Relaxed surfaces of Ni2InSb (P-6m2)

Miller indices refer to the conventional cell with roughly a = 4.0 Å, c = 5.1 Å. A slab's termination, or an adsorbate's site, needn't be the most stable one. Unless it was free, the lattice is the bulk crystal's, which may come from another functional.

A (11-22) slab (5 In, 10 Ni and 5 Sb atoms), relaxed in RPBE:
20
Lattice="6.5521 0 0 0 6.9718 0 0 0 22.2347" pbc="T T F"
Sb 2.011 2.248 7.633
In 4.93 1.369 8.079
Ni 2.903 6.916 8.733
Ni 6.436 3.355 8.756
Ni 0.692 0.997 9.341
In 4.078 4.502 9.402
Sb 0.862 5.52 9.588
Ni 1.911 3.259 10.221
Ni 5.14 6.759 10.336
In 2.843 0.965 11.117
Sb 6.119 2.361 11.117
Ni 0.546 6.759 11.899
Ni 3.775 3.259 12.014
Sb 4.823 5.52 12.647
In 1.608 4.502 12.832
Ni 4.994 0.997 12.894
Ni 5.802 3.355 13.478
Ni 2.783 6.916 13.502
In 0.756 1.369 14.155
Sb 3.674 2.248 14.602

A (11-22) slab with H added as an adsorbate (1 H, 5 In, 10 Ni and 5 Sb atoms), relaxed in RPBE with the first 11 atoms held:
21
Lattice="6.5521 0 0 0 6.9718 0 0 0 22.2347" pbc="T T F"
Sb 2.011 2.248 6.383
In 4.93 1.369 6.829
Ni 6.436 3.355 7.506
Ni 2.903 6.916 7.483
Ni 0.692 0.997 8.091
In 4.078 4.502 8.152
Sb 0.862 5.52 8.338
Ni 1.911 3.259 8.971
Ni 5.14 6.759 9.086
In 2.843 0.965 9.867
Sb 6.119 2.361 9.867
Ni 0.534 6.769 10.616
Ni 3.829 3.252 10.781
Sb 4.855 5.519 11.419
In 1.654 4.542 11.499
Ni 4.975 0.994 11.652
Ni 5.86 3.344 12.301
Ni 2.774 6.915 12.257
In 0.668 1.207 12.96
Sb 3.596 2.292 13.285
H 0.415 3.785 13.255

A (11-22) slab with H added as an adsorbate (1 H, 5 In, 10 Ni and 5 Sb atoms), relaxed in RPBE with the first 11 atoms held:
21
Lattice="6.5521 0 0 0 6.9718 0 0 0 22.2347" pbc="T T F"
Sb 2.011 2.248 6.383
In 4.93 1.369 6.829
Ni 6.436 3.355 7.506
Ni 2.903 6.916 7.483
Ni 0.692 0.997 8.091
In 4.078 4.502 8.152
Sb 0.862 5.52 8.338
Ni 1.911 3.259 8.971
Ni 5.14 6.759 9.086
In 2.843 0.965 9.867
Sb 6.119 2.361 9.867
Ni 0.53 6.782 10.672
Ni 3.8 3.27 10.753
Sb 4.776 5.579 11.404
In 1.601 4.377 11.497
Ni 4.988 1.041 11.724
Ni 5.786 3.428 12.215
H 1.225 6.465 12.154
Ni 2.713 0.072 12.295
In 0.698 1.554 13.103
Sb 3.652 2.35 13.378
